Relaxed structures from a DFT study of Bi on P's site in free-standing monolayer phosphorene

They can include metastable forms and reference structures, such as a clean host or a free molecule. Learned potentials proposed many of the starting structures, and made any amorphous part.

A slab (BiP143, charge +2), relaxed in r2SCAN+rVV10:
144
Lattice="19.7268 0 0 0 27.5215 0 0 0 18" pbc="T T F"
P 3.404 26.844 6.994
P 5.082 25.428 7.141
P 1.685 25.459 7.118
P 0.243 27.114 7.139
P 1.512 2.774 7.202
P 6.624 27.012 7.185
P 4.849 2.721 7.265
P 8.163 2.708 7.342
P 6.641 22.444 7.316
P 3.332 22.456 7.323
P 8.309 25.591 7.272
P 9.918 27.095 7.324
P 6.513 4.181 7.394
P 9.816 4.175 7.437
P 4.948 16.441 7.448
P 8.244 16.444 7.449
P 0.011 17.908 7.44
P 3.302 17.905 7.427
P 6.597 17.907 7.425
P 9.891 17.913 7.435
P 13.176 17.919 7.443
P 1.657 21.025 7.371
P 4.979 20.988 7.353
P 8.296 20.991 7.368
P 11.587 21.048 7.401
P 14.864 21.09 7.432
P 18.102 21.053 7.411
P 0.021 22.504 7.385
P 9.922 22.488 7.351
P 13.214 22.542 7.402
P 16.503 22.565 7.419
P 11.596 25.654 7.358
P 13.204 27.17 7.447
P 11.463 2.707 7.456
P 3.184 4.156 7.47
P 13.108 4.172 7.515
P 4.871 7.262 7.538
P 8.165 7.272 7.511
P 11.459 7.291 7.506
P 14.742 7.305 7.524
P 6.514 8.728 7.54
P 9.806 8.747 7.522
P 13.094 8.775 7.517
P 1.629 11.849 7.539
P 14.781 11.847 7.526
P 18.068 11.846 7.539
P 4.916 11.851 7.527
P 8.201 11.852 7.514
P 11.486 11.852 7.515
P 3.273 13.315 7.505
P 6.56 13.319 7.496
P 9.846 13.321 7.495
P 13.137 13.314 7.498
P 16.427 13.312 7.507
P 19.713 13.311 7.509
P 1.653 16.442 7.454
P 11.534 16.447 7.456
P 14.812 16.446 7.463
P 18.092 16.445 7.464
P 16.453 17.915 7.451
P 14.922 25.773 7.473
P 14.739 2.695 7.573
P 16.371 4.176 7.558
P 19.623 4.196 7.602
P 1.598 7.271 7.584
P 18.047 7.274 7.577
P 3.238 8.732 7.566
P 16.412 8.748 7.565
P 19.69 8.738 7.575
P 18.214 25.877 7.57
P 16.538 27.299 7.625
P 18.025 2.704 7.779
P 1.313 1.065 8.706
P 3.276 0.127 9.077
P 6.49 0.305 9.284
P 4.795 1.736 9.269
P 1.719 24.817 9.288
P 5.008 24.781 9.289
P 9.789 0.357 9.428
P 8.112 1.797 9.397
P 3.349 23.342 9.385
P 6.64 23.31 9.39
P 9.918 23.346 9.43
P 8.263 24.798 9.379
P 11.549 24.83 9.449
P 11.407 1.849 9.533
P 6.521 4.902 9.525
P 9.803 4.946 9.55
P 0.028 18.771 9.516
P 3.316 18.766 9.501
P 6.61 18.763 9.502
P 9.907 18.765 9.515
P 13.191 18.779 9.523
P 16.467 18.77 9.532
P 1.675 20.233 9.478
P 4.965 20.23 9.468
P 8.26 20.228 9.481
P 11.547 20.242 9.501
P 14.835 20.248 9.521
P 18.112 20.235 9.508
P 0.083 23.364 9.466
P 13.217 23.387 9.488
P 16.529 23.431 9.506
P 14.859 24.872 9.527
P 13.068 0.39 9.559
P 3.222 4.904 9.597
P 13.089 4.999 9.608
P 16.341 5.024 9.639
P 4.878 6.364 9.608
P 8.147 6.395 9.582
P 11.427 6.441 9.59
P 14.712 6.498 9.612
P 6.543 9.568 9.629
P 9.826 9.568 9.617
P 13.11 9.577 9.617
P 1.62 11.049 9.64
P 4.91 11.046 9.627
P 8.186 11.039 9.612
P 11.467 11.045 9.613
P 14.756 11.047 9.626
P 18.053 11.05 9.642
P 0.001 14.178 9.585
P 3.29 14.182 9.58
P 6.578 14.18 9.574
P 9.863 14.177 9.575
P 13.15 14.169 9.579
P 16.437 14.174 9.586
P 1.645 15.645 9.558
P 4.936 15.648 9.553
P 8.223 15.648 9.553
P 11.512 15.641 9.557
P 14.794 15.639 9.564
P 18.082 15.641 9.565
P 18.208 24.872 9.574
P 14.685 1.875 9.674
P 19.7 4.981 9.689
P 1.63 6.427 9.684
P 18.028 6.445 9.675
P 3.264 9.584 9.651
P 16.404 9.584 9.653
P 19.699 9.585 9.661
P 16.411 0.488 9.761
P 17.775 2.219 9.941
Bi 0.318 1.522 11.006

A slab (BiP143, charge +2), relaxed in r2SCAN+rVV10:
144
Lattice="19.7268 0 0 0 27.5215 0 0 0 18" pbc="T T F"
P 14.753 11.911 7.237
P 18.056 11.904 7.234
P 16.409 13.374 7.247
P 13.017 8.756 7.334
P 16.328 8.812 7.274
P 19.695 8.761 7.323
P 1.626 11.894 7.259
P 4.912 11.889 7.286
P 8.186 11.89 7.284
P 11.464 11.902 7.264
P 3.274 13.363 7.275
P 6.552 13.361 7.287
P 9.824 13.364 7.282
P 13.108 13.374 7.262
P 19.711 13.37 7.252
P 1.662 16.486 7.323
P 4.956 16.484 7.333
P 8.249 16.484 7.341
P 11.532 16.488 7.339
P 14.812 16.49 7.331
P 18.097 16.49 7.324
P 14.687 7.323 7.389
P 17.987 7.347 7.377
P 3.271 8.725 7.391
P 6.5 8.656 7.433
P 9.752 8.673 7.4
P 6.607 17.947 7.379
P 0.019 17.957 7.374
P 3.313 17.952 7.373
P 9.893 17.951 7.385
P 13.173 17.957 7.384
P 16.456 17.96 7.38
P 8.129 7.19 7.549
P 11.415 7.242 7.477
P 1.612 7.28 7.486
P 5.031 21.024 7.499
P 1.695 21.054 7.513
P 8.331 21.061 7.525
P 18.113 21.079 7.542
P 16.279 4.32 7.645
P 19.678 4.35 7.579
P 4.855 7.198 7.557
P 11.6 21.123 7.557
P 14.855 21.12 7.565
P 0.048 22.524 7.64
P 3.38 22.487 7.611
P 6.673 22.504 7.6
P 9.945 22.561 7.645
P 13.231 22.597 7.673
P 16.501 22.577 7.686
P 1.753 25.488 7.711
P 17.997 2.944 7.759
P 13.061 4.103 7.787
P 5.078 25.528 7.839
P 14.774 2.726 7.865
P 9.748 4.039 7.861
P 8.31 25.696 7.929
P 11.613 25.739 7.926
P 18.199 25.66 7.946
P 11.444 2.628 7.971
P 6.393 3.96 7.986
P 14.951 25.778 7.968
P 3.382 26.94 7.996
P 6.618 27.089 8.035
P 9.938 27.166 8.039
P 13.267 27.196 8.016
P 16.636 27.211 8.012
P 8.109 2.571 8.05
P 3.117 3.999 8.086
P 4.731 2.51 8.196
P 1.322 2.709 8.185
P 0.203 26.985 8.162
P 16.373 9.664 9.349
P 14.731 11.122 9.342
P 18.029 11.116 9.337
P 9.806 9.641 9.435
P 3.243 9.657 9.435
P 13.086 9.659 9.39
P 19.672 9.654 9.381
P 1.596 11.114 9.367
P 4.892 11.112 9.4
P 8.167 11.096 9.394
P 11.442 11.108 9.372
P 16.434 14.149 9.357
P 3.283 14.159 9.377
P 6.572 14.163 9.389
P 9.858 14.16 9.386
P 13.146 14.154 9.371
P 19.722 14.152 9.359
P 1.639 15.621 9.396
P 4.929 15.624 9.409
P 8.22 15.622 9.417
P 11.507 15.616 9.411
P 14.794 15.612 9.4
P 18.079 15.615 9.392
P 14.679 6.703 9.548
P 17.95 6.769 9.526
P 6.522 9.641 9.461
P 0.039 18.677 9.504
P 3.334 18.678 9.501
P 6.634 18.676 9.508
P 9.924 18.687 9.514
P 13.197 18.69 9.516
P 16.474 18.681 9.513
P 19.579 5.321 9.606
P 11.416 6.588 9.633
P 1.688 20.139 9.561
P 4.99 20.133 9.558
P 8.28 20.138 9.574
P 18.123 20.14 9.58
P 11.563 20.152 9.59
P 14.84 20.15 9.595
P 16.334 5.277 9.678
P 8.127 6.541 9.706
P 4.843 6.592 9.731
P 1.551 6.705 9.654
P 1.77 24.549 9.735
P 9.793 5.11 9.842
P 13.098 5.186 9.767
P 3.413 23.09 9.763
P 6.694 23.142 9.752
P 0.069 23.157 9.79
P 9.966 23.239 9.793
P 16.502 23.217 9.846
P 13.247 23.285 9.818
P 18.043 2.529 9.946
P 6.464 5.105 9.928
P 5.043 24.576 9.88
P 8.291 24.65 9.93
P 11.59 24.724 9.938
P 18.172 24.659 9.941
P 16.728 0.668 10.049
P 14.919 2.006 10.01
P 3.148 5.196 9.975
P 14.903 24.735 9.972
P 13.277 0.502 10.099
P 11.55 1.921 10.102
P 6.567 0.302 10.175
P 9.919 0.408 10.151
P 8.191 1.821 10.161
P 3.448 27.347 10.184
P 4.765 1.63 10.268
P 0.54 2.471 10.299
Bi 0.812 27.432 10.766

A slab (BiP143, charge +2), relaxed in r2SCAN+rVV10:
144
Lattice="19.7268 0 0 0 27.5215 0 0 0 18" pbc="T T F"
P 8.221 2.73 7.625
P 11.506 2.73 7.624
P 6.572 4.191 7.641
P 9.864 4.196 7.617
P 13.155 4.191 7.641
P 4.933 7.298 7.618
P 8.219 7.31 7.598
P 11.508 7.31 7.598
P 14.795 7.298 7.617
P 0 8.745 7.626
P 3.278 8.751 7.615
P 6.572 8.772 7.592
P 9.864 8.775 7.588
P 13.156 8.772 7.592
P 16.45 8.751 7.615
P 1.643 11.875 7.589
P 4.93 11.879 7.583
P 8.219 11.883 7.579
P 11.508 11.883 7.578
P 14.798 11.879 7.582
P 18.084 11.875 7.589
P 0 13.342 7.581
P 3.285 13.343 7.578
P 6.573 13.346 7.575
P 9.864 13.348 7.573
P 13.155 13.346 7.574
P 16.442 13.343 7.578
P 1.644 16.457 7.564
P 4.931 16.457 7.564
P 8.219 16.456 7.561
P 11.508 16.456 7.561
P 14.797 16.457 7.563
P 18.084 16.457 7.564
P 0 17.925 7.561
P 3.287 17.925 7.56
P 6.576 17.922 7.557
P 9.864 17.921 7.555
P 13.152 17.922 7.557
P 16.44 17.924 7.56
P 4.935 21.048 7.572
P 8.218 21.05 7.568
P 11.509 21.05 7.567
P 14.793 21.048 7.572
P 1.648 21.055 7.577
P 18.08 21.055 7.577
P 0 22.52 7.598
P 3.295 22.52 7.609
P 6.575 22.518 7.589
P 9.864 22.513 7.583
P 13.152 22.518 7.588
P 16.433 22.52 7.609
P 8.217 25.622 7.612
P 11.51 25.621 7.612
P 6.583 27.099 7.647
P 9.864 27.086 7.607
P 13.144 27.098 7.646
P 4.943 2.713 7.688
P 14.785 2.714 7.686
P 3.274 4.155 7.716
P 16.454 4.156 7.714
P 1.641 7.275 7.655
P 18.087 7.275 7.655
P 1.662 25.656 7.667
P 4.912 25.668 7.679
P 14.815 25.667 7.68
P 18.066 25.656 7.667
P 0.001 4.114 7.808
P 0.001 27.079 7.847
P 3.284 27.146 7.753
P 16.444 27.146 7.752
P 1.651 2.663 7.889
P 18.077 2.664 7.886
P 9.864 18.746 9.648
P 6.641 0.405 9.734
P 9.864 0.41 9.695
P 13.088 0.406 9.733
P 8.251 1.882 9.711
P 11.477 1.883 9.71
P 6.587 5.039 9.727
P 9.864 5.035 9.706
P 13.14 5.039 9.727
P 4.951 6.512 9.723
P 8.227 6.504 9.699
P 11.501 6.504 9.699
P 14.777 6.512 9.722
P 0 9.602 9.705
P 3.289 9.601 9.698
P 6.578 9.604 9.682
P 9.864 9.605 9.678
P 13.15 9.604 9.682
P 16.438 9.601 9.697
P 1.645 11.066 9.689
P 4.932 11.067 9.681
P 8.22 11.069 9.676
P 11.507 11.069 9.675
P 14.795 11.067 9.68
P 18.082 11.066 9.689
P 0 14.177 9.67
P 3.288 14.177 9.668
P 6.575 14.177 9.665
P 9.864 14.177 9.664
P 13.152 14.177 9.664
P 16.44 14.177 9.668
P 1.644 15.643 9.661
P 4.931 15.642 9.66
P 8.22 15.642 9.658
P 11.508 15.641 9.658
P 14.796 15.642 9.659
P 18.084 15.643 9.66
P 0 18.744 9.656
P 3.289 18.746 9.655
P 6.578 18.743 9.653
P 13.149 18.743 9.652
P 16.438 18.746 9.655
P 1.644 20.21 9.661
P 4.935 20.208 9.659
P 8.22 20.209 9.655
P 11.507 20.209 9.655
P 14.792 20.208 9.659
P 18.084 20.21 9.661
P 0 23.3 9.702
P 3.313 23.288 9.723
P 6.586 23.313 9.693
P 9.864 23.313 9.684
P 13.141 23.313 9.693
P 16.415 23.287 9.723
P 1.663 24.748 9.714
P 18.065 24.748 9.714
P 4.942 24.774 9.748
P 8.225 24.782 9.7
P 11.502 24.781 9.701
P 14.786 24.774 9.748
P 5.033 1.88 9.775
P 14.695 1.88 9.773
P 0 5.047 9.844
P 3.313 5.047 9.782
P 16.415 5.047 9.781
P 1.658 6.504 9.77
P 18.069 6.504 9.769
P 3.383 0.457 9.863
P 16.344 0.458 9.863
P 1.855 2.017 10.018
P 17.873 2.018 10.016
Bi 0 0.212 10.445

A slab (BiP143), relaxed in r2SCAN+rVV10:
144
Lattice="19.7268 0 0 0 27.5215 0 0 0 18" pbc="T T F"
P 8.22 2.738 7.626
P 11.507 2.738 7.626
P 9.864 4.208 7.633
P 8.219 7.314 7.648
P 11.508 7.314 7.648
P 9.864 8.783 7.646
P 4.93 11.876 7.644
P 8.219 11.88 7.639
P 11.508 11.88 7.64
P 14.798 11.876 7.644
P 0 13.342 7.643
P 3.285 13.344 7.64
P 6.573 13.347 7.635
P 9.864 13.35 7.633
P 13.155 13.347 7.635
P 16.443 13.344 7.64
P 1.644 16.454 7.62
P 4.931 16.453 7.619
P 8.22 16.452 7.616
P 11.507 16.452 7.616
P 14.797 16.453 7.618
P 18.083 16.454 7.62
P 0 17.924 7.614
P 3.288 17.924 7.614
P 6.576 17.922 7.61
P 9.864 17.922 7.608
P 13.152 17.921 7.61
P 16.44 17.924 7.613
P 1.649 21.045 7.606
P 4.935 21.035 7.603
P 8.218 21.036 7.598
P 11.509 21.036 7.598
P 14.793 21.035 7.602
P 18.079 21.044 7.605
P 0 22.511 7.61
P 3.297 22.512 7.623
P 6.576 22.509 7.601
P 9.864 22.504 7.596
P 13.152 22.509 7.6
P 16.431 22.511 7.621
P 1.666 25.649 7.639
P 8.218 25.618 7.598
P 11.509 25.618 7.598
P 18.062 25.649 7.637
P 6.585 27.101 7.628
P 9.863 27.089 7.591
P 13.142 27.101 7.627
P 4.943 2.72 7.687
P 14.785 2.722 7.685
P 3.275 4.168 7.732
P 6.572 4.204 7.659
P 13.155 4.204 7.659
P 16.453 4.17 7.73
P 1.64 7.277 7.71
P 4.933 7.303 7.669
P 14.795 7.302 7.669
P 18.088 7.277 7.71
P 0.001 8.75 7.688
P 3.277 8.757 7.676
P 6.572 8.78 7.65
P 13.155 8.78 7.65
P 16.451 8.757 7.675
P 1.643 11.872 7.652
P 18.085 11.872 7.652
P 4.914 25.665 7.662
P 14.813 25.664 7.661
P 3.285 27.148 7.73
P 16.443 27.147 7.727
P 0.002 4.128 7.825
P 0.001 27.073 7.813
P 1.652 2.672 7.891
P 18.077 2.675 7.887
P 6.639 0.397 9.715
P 9.864 0.402 9.678
P 13.089 0.397 9.714
P 8.25 1.878 9.703
P 11.478 1.878 9.703
P 9.864 5.02 9.728
P 8.228 6.494 9.738
P 11.5 6.494 9.738
P 6.578 9.602 9.74
P 9.864 9.602 9.736
P 13.15 9.601 9.74
P 1.645 11.068 9.748
P 4.933 11.069 9.739
P 8.221 11.072 9.733
P 11.507 11.072 9.733
P 14.795 11.069 9.739
P 18.082 11.068 9.748
P 0 14.178 9.727
P 3.288 14.177 9.725
P 6.576 14.177 9.721
P 9.864 14.176 9.72
P 13.152 14.177 9.721
P 16.44 14.177 9.724
P 1.644 15.647 9.715
P 4.932 15.646 9.714
P 8.22 15.646 9.712
P 11.508 15.646 9.711
P 14.796 15.646 9.713
P 18.083 15.647 9.715
P 6.579 18.747 9.698
P 13.149 18.747 9.697
P 0 18.751 9.7
P 3.289 18.752 9.7
P 9.864 18.75 9.694
P 16.438 18.752 9.699
P 1.644 20.22 9.694
P 4.936 20.216 9.694
P 8.22 20.219 9.69
P 11.508 20.219 9.69
P 14.791 20.217 9.693
P 18.083 20.22 9.693
P 0 23.315 9.701
P 3.314 23.301 9.726
P 6.586 23.323 9.695
P 9.864 23.322 9.686
P 13.142 23.323 9.694
P 16.414 23.3 9.724
P 1.663 24.763 9.688
P 4.943 24.79 9.733
P 8.226 24.794 9.688
P 11.502 24.794 9.687
P 14.785 24.789 9.731
P 18.064 24.763 9.687
P 3.381 0.445 9.841
P 16.348 0.446 9.839
P 5.03 1.873 9.764
P 14.698 1.873 9.763
P 3.316 5.032 9.805
P 6.589 5.024 9.751
P 13.139 5.024 9.75
P 16.412 5.031 9.804
P 1.659 6.491 9.814
P 4.953 6.503 9.763
P 14.776 6.502 9.763
P 18.068 6.491 9.814
P 0 9.6 9.766
P 3.29 9.599 9.757
P 16.438 9.599 9.757
P 0 5.03 9.869
P 1.855 2.008 10.012
P 17.874 2.009 10.008
Bi 0 0.198 10.409

A slab (BiP143, charge +1, net moment 1 μB), relaxed in r2SCAN+rVV10:
144
Lattice="19.7268 0 0 0 27.5215 0 0 0 18" pbc="T T F"
P 3.409 26.832 7.018
P 4.852 2.717 7.234
P 1.525 2.782 7.162
P 5.086 25.42 7.185
P 1.688 25.452 7.152
P 6.626 27.008 7.214
P 0.252 27.114 7.156
P 8.165 2.701 7.316
P 6.517 4.179 7.341
P 8.31 25.586 7.323
P 11.462 2.701 7.426
P 3.197 4.171 7.406
P 9.817 4.172 7.388
P 8.169 7.281 7.432
P 11.462 7.296 7.427
P 14.747 7.306 7.443
P 9.81 8.758 7.441
P 13.101 8.78 7.435
P 1.658 21.044 7.428
P 4.981 21.006 7.414
P 8.297 21.009 7.43
P 3.334 22.475 7.394
P 6.643 22.462 7.389
P 9.923 22.508 7.421
P 11.593 25.646 7.409
P 9.917 27.092 7.353
P 14.735 2.684 7.543
P 13.11 4.168 7.46
P 16.377 4.154 7.503
P 19.619 4.2 7.528
P 1.603 7.284 7.493
P 4.876 7.274 7.453
P 18.052 7.28 7.492
P 6.521 8.744 7.455
P 3.245 8.75 7.471
P 16.413 8.756 7.473
P 19.692 8.753 7.482
P 1.633 11.879 7.48
P 4.92 11.881 7.473
P 8.204 11.881 7.465
P 11.491 11.879 7.465
P 14.784 11.875 7.471
P 18.071 11.876 7.48
P 3.277 13.348 7.476
P 13.14 13.346 7.473
P 16.429 13.345 7.477
P 19.716 13.345 7.479
P 6.564 13.352 7.472
P 9.85 13.351 7.471
P 1.656 16.467 7.472
P 4.951 16.466 7.469
P 8.246 16.469 7.474
P 11.536 16.471 7.48
P 14.814 16.47 7.482
P 18.094 16.469 7.48
P 0.013 17.935 7.477
P 3.304 17.932 7.467
P 6.599 17.934 7.467
P 9.893 17.938 7.476
P 13.178 17.945 7.48
P 16.455 17.941 7.486
P 11.588 21.067 7.459
P 14.866 21.109 7.488
P 18.102 21.068 7.466
P 0.02 22.522 7.451
P 13.215 22.562 7.469
P 16.505 22.585 7.481
P 14.925 25.773 7.524
P 13.2 27.164 7.473
P 18.218 25.888 7.62
P 18.037 2.691 7.745
P 16.535 27.307 7.655
P 1.338 1.096 8.665
P 3.28 0.15 9.089
P 6.489 0.332 9.299
P 4.796 1.767 9.253
P 1.717 24.838 9.331
P 5.009 24.8 9.341
P 9.786 0.387 9.442
P 8.112 1.829 9.384
P 8.264 24.818 9.439
P 11.405 1.88 9.518
P 3.225 4.932 9.525
P 6.521 4.925 9.463
P 9.806 4.968 9.489
P 13.089 5.014 9.541
P 4.882 6.394 9.526
P 8.149 6.418 9.507
P 11.431 6.462 9.514
P 14.718 6.508 9.533
P 6.545 9.568 9.547
P 9.83 9.568 9.537
P 13.116 9.575 9.535
P 8.19 11.039 9.549
P 11.473 11.043 9.55
P 3.316 18.772 9.548
P 1.675 20.243 9.528
P 4.966 20.239 9.523
P 8.262 20.237 9.536
P 6.64 23.327 9.46
P 0.085 23.382 9.529
P 3.348 23.361 9.452
P 9.917 23.361 9.499
P 11.549 24.849 9.508
P 13.059 0.417 9.572
P 16.35 5.038 9.568
P 19.707 5.001 9.608
P 1.632 6.459 9.59
P 18.034 6.465 9.589
P 3.266 9.581 9.56
P 16.41 9.579 9.562
P 19.702 9.584 9.568
P 1.623 11.05 9.568
P 4.912 11.048 9.559
P 14.763 11.045 9.557
P 18.056 11.05 9.569
P 0.003 14.174 9.567
P 3.292 14.177 9.564
P 6.58 14.176 9.562
P 9.867 14.173 9.562
P 13.154 14.166 9.565
P 16.441 14.169 9.567
P 1.647 15.644 9.562
P 4.937 15.647 9.56
P 8.227 15.646 9.563
P 11.516 15.64 9.567
P 14.798 15.638 9.569
P 18.085 15.64 9.568
P 0.029 18.777 9.56
P 6.612 18.769 9.551
P 9.911 18.772 9.562
P 13.195 18.786 9.566
P 16.468 18.776 9.574
P 18.112 20.244 9.557
P 11.55 20.253 9.554
P 14.839 20.259 9.572
P 13.218 23.403 9.552
P 16.533 23.447 9.566
P 14.861 24.89 9.584
P 18.21 24.896 9.629
P 14.666 1.913 9.658
P 16.388 0.529 9.777
P 17.773 2.242 9.918
Bi 0.238 1.329 10.982

A slab (BiP143, charge +1, net moment 1 μB), relaxed in r2SCAN+rVV10:
144
Lattice="19.7268 0 0 0 27.5215 0 0 0 18" pbc="T T F"
P 8.221 2.734 7.607
P 11.507 2.734 7.607
P 6.572 4.197 7.631
P 9.864 4.202 7.605
P 13.155 4.197 7.63
P 4.932 7.304 7.627
P 8.219 7.315 7.606
P 11.509 7.315 7.606
P 14.795 7.304 7.627
P 0.001 8.752 7.647
P 3.277 8.758 7.635
P 6.572 8.779 7.609
P 9.864 8.782 7.604
P 13.156 8.779 7.609
P 16.451 8.758 7.635
P 1.643 11.877 7.623
P 4.929 11.882 7.615
P 8.219 11.887 7.609
P 11.508 11.887 7.609
P 14.798 11.882 7.615
P 18.085 11.877 7.623
P 0 13.345 7.619
P 3.284 13.348 7.616
P 16.443 13.347 7.616
P 6.573 13.351 7.611
P 9.864 13.354 7.609
P 13.155 13.351 7.611
P 1.644 16.459 7.609
P 4.931 16.458 7.609
P 8.22 16.456 7.607
P 11.508 16.456 7.607
P 14.797 16.458 7.609
P 18.084 16.459 7.609
P 0 17.927 7.609
P 3.288 17.927 7.608
P 6.576 17.924 7.605
P 9.864 17.923 7.603
P 13.152 17.924 7.605
P 16.44 17.927 7.608
P 1.648 21.043 7.612
P 4.934 21.036 7.606
P 8.218 21.038 7.6
P 11.51 21.038 7.6
P 14.793 21.036 7.606
P 18.079 21.043 7.612
P 0 22.508 7.617
P 3.295 22.509 7.628
P 6.575 22.507 7.606
P 9.864 22.503 7.6
P 13.153 22.507 7.606
P 16.433 22.509 7.628
P 1.664 25.647 7.645
P 8.218 25.615 7.599
P 11.51 25.614 7.599
P 18.064 25.647 7.645
P 6.584 27.095 7.625
P 9.864 27.082 7.587
P 13.143 27.095 7.624
P 4.943 2.717 7.668
P 14.785 2.717 7.667
P 3.274 4.163 7.705
P 16.453 4.163 7.705
P 1.64 7.28 7.668
P 18.088 7.28 7.667
P 4.913 25.661 7.663
P 14.814 25.661 7.663
P 3.285 27.143 7.727
P 16.443 27.143 7.726
P 0.001 4.122 7.798
P 0.001 27.072 7.818
P 1.651 2.669 7.871
P 18.076 2.669 7.87
P 6.64 0.403 9.709
P 9.864 0.408 9.672
P 13.088 0.403 9.708
P 8.25 1.882 9.69
P 11.477 1.882 9.689
P 6.588 5.031 9.719
P 9.864 5.027 9.697
P 13.14 5.031 9.719
P 4.952 6.507 9.725
P 8.227 6.497 9.7
P 11.5 6.497 9.699
P 14.776 6.506 9.725
P 0 9.596 9.729
P 3.29 9.596 9.72
P 6.578 9.599 9.702
P 9.864 9.599 9.698
P 13.149 9.599 9.702
P 16.438 9.596 9.72
P 1.645 11.063 9.718
P 4.933 11.064 9.708
P 8.221 11.066 9.701
P 11.507 11.066 9.701
P 14.795 11.064 9.708
P 18.082 11.063 9.718
P 0 14.174 9.708
P 3.287 14.173 9.706
P 6.575 14.173 9.703
P 9.864 14.173 9.702
P 13.152 14.173 9.703
P 16.44 14.173 9.706
P 1.644 15.642 9.702
P 4.932 15.641 9.702
P 8.22 15.64 9.7
P 11.508 15.64 9.7
P 14.796 15.641 9.702
P 18.083 15.642 9.702
P 0 18.747 9.701
P 3.289 18.748 9.7
P 6.579 18.746 9.697
P 9.864 18.75 9.693
P 13.149 18.746 9.697
P 16.438 18.748 9.7
P 1.644 20.215 9.7
P 4.936 20.213 9.697
P 8.22 20.216 9.693
P 11.508 20.216 9.693
P 14.792 20.213 9.697
P 18.084 20.215 9.7
P 0 23.314 9.709
P 3.313 23.301 9.731
P 6.586 23.324 9.701
P 9.864 23.323 9.692
P 13.141 23.324 9.7
P 16.415 23.301 9.731
P 1.663 24.762 9.698
P 4.943 24.788 9.738
P 8.226 24.793 9.692
P 11.502 24.793 9.692
P 14.785 24.788 9.737
P 18.064 24.763 9.697
P 3.383 0.452 9.836
P 16.345 0.452 9.835
P 5.032 1.878 9.751
P 14.696 1.877 9.75
P 0 5.039 9.838
P 3.314 5.039 9.775
P 16.413 5.039 9.774
P 1.659 6.498 9.775
P 18.069 6.498 9.775
P 1.856 2.014 9.996
P 17.872 2.015 9.996
Bi 0 0.209 10.413

A slab (BiP143), relaxed in HSE06:
144
Lattice="19.7035 0 0 0 27.4992 0 0 0 18" pbc="T T F"
P 8.21 2.741 7.632
P 11.493 2.741 7.632
P 9.852 4.21 7.644
P 1.642 16.438 7.64
P 4.925 16.437 7.637
P 8.21 16.435 7.633
P 11.494 16.435 7.634
P 14.779 16.437 7.638
P 18.062 16.438 7.64
P 0 17.907 7.633
P 3.283 17.907 7.631
P 6.568 17.905 7.626
P 9.852 17.905 7.622
P 13.136 17.905 7.626
P 16.42 17.907 7.631
P 1.647 21.019 7.619
P 4.928 21.013 7.613
P 8.208 21.015 7.607
P 11.496 21.015 7.607
P 14.776 21.013 7.614
P 18.057 21.02 7.619
P 0 22.485 7.619
P 3.291 22.487 7.631
P 6.567 22.486 7.607
P 9.852 22.482 7.601
P 13.137 22.486 7.608
P 16.413 22.487 7.631
P 1.663 25.627 7.645
P 8.208 25.594 7.599
P 11.496 25.594 7.599
P 18.041 25.628 7.646
P 6.577 27.077 7.628
P 9.852 27.064 7.59
P 13.127 27.077 7.628
P 4.936 2.723 7.697
P 14.768 2.723 7.697
P 3.27 4.17 7.749
P 6.563 4.205 7.672
P 13.141 4.205 7.672
P 16.434 4.17 7.75
P 1.638 7.274 7.729
P 4.927 7.298 7.688
P 8.209 7.309 7.666
P 11.495 7.309 7.666
P 14.777 7.298 7.689
P 18.066 7.275 7.729
P 0 8.746 7.709
P 3.273 8.752 7.697
P 6.564 8.775 7.672
P 9.852 8.778 7.666
P 13.14 8.775 7.672
P 16.431 8.753 7.697
P 1.641 11.862 7.676
P 4.923 11.866 7.667
P 8.209 11.87 7.661
P 11.495 11.87 7.661
P 14.78 11.866 7.668
P 18.063 11.862 7.676
P 0 13.331 7.667
P 3.281 13.333 7.663
P 6.565 13.336 7.656
P 9.852 13.338 7.653
P 13.139 13.336 7.656
P 16.423 13.333 7.663
P 4.907 25.641 7.664
P 14.797 25.642 7.665
P 3.281 27.126 7.734
P 16.423 27.127 7.735
P 0 4.127 7.846
P 0.001 27.049 7.83
P 1.65 2.675 7.907
P 18.053 2.674 7.907
P 6.634 0.393 9.703
P 9.852 0.399 9.665
P 13.07 0.394 9.703
P 8.241 1.876 9.692
P 11.463 1.876 9.693
P 9.852 5.014 9.729
P 8.218 6.487 9.743
P 11.486 6.487 9.743
P 6.571 9.593 9.75
P 9.852 9.593 9.745
P 4.927 11.06 9.75
P 8.211 11.063 9.743
P 11.493 11.063 9.743
P 0 14.166 9.738
P 3.284 14.166 9.735
P 6.568 14.165 9.73
P 9.852 14.165 9.728
P 13.136 14.165 9.73
P 16.42 14.166 9.735
P 1.642 15.635 9.724
P 4.926 15.634 9.721
P 8.21 15.634 9.718
P 11.494 15.634 9.718
P 14.778 15.634 9.722
P 18.062 15.635 9.725
P 0 18.735 9.706
P 3.286 18.736 9.704
P 6.572 18.732 9.7
P 9.852 18.736 9.695
P 13.132 18.733 9.7
P 16.418 18.736 9.705
P 1.643 20.203 9.697
P 4.931 20.201 9.694
P 8.211 20.204 9.689
P 11.493 20.204 9.689
P 14.773 20.201 9.695
P 18.062 20.203 9.697
P 0 23.294 9.697
P 3.31 23.281 9.72
P 6.579 23.303 9.687
P 9.852 23.302 9.678
P 13.125 23.303 9.687
P 16.394 23.282 9.72
P 1.661 24.741 9.682
P 18.043 24.742 9.683
P 4.938 24.769 9.723
P 8.216 24.774 9.678
P 11.488 24.774 9.678
P 14.766 24.769 9.724
P 3.382 0.437 9.834
P 16.322 0.438 9.835
P 5.026 1.868 9.759
P 14.677 1.869 9.76
P 3.311 5.028 9.811
P 6.58 5.018 9.753
P 13.123 5.018 9.754
P 16.393 5.029 9.812
P 1.658 6.49 9.821
P 4.948 6.497 9.77
P 14.756 6.497 9.771
P 18.046 6.49 9.821
P 0 9.591 9.776
P 3.286 9.591 9.768
P 13.133 9.593 9.75
P 16.418 9.591 9.768
P 1.643 11.059 9.761
P 14.776 11.06 9.75
P 18.06 11.059 9.761
P 0 5.031 9.878
P 1.86 2.003 10.015
P 17.844 2.004 10.016
Bi 0 0.205 10.41
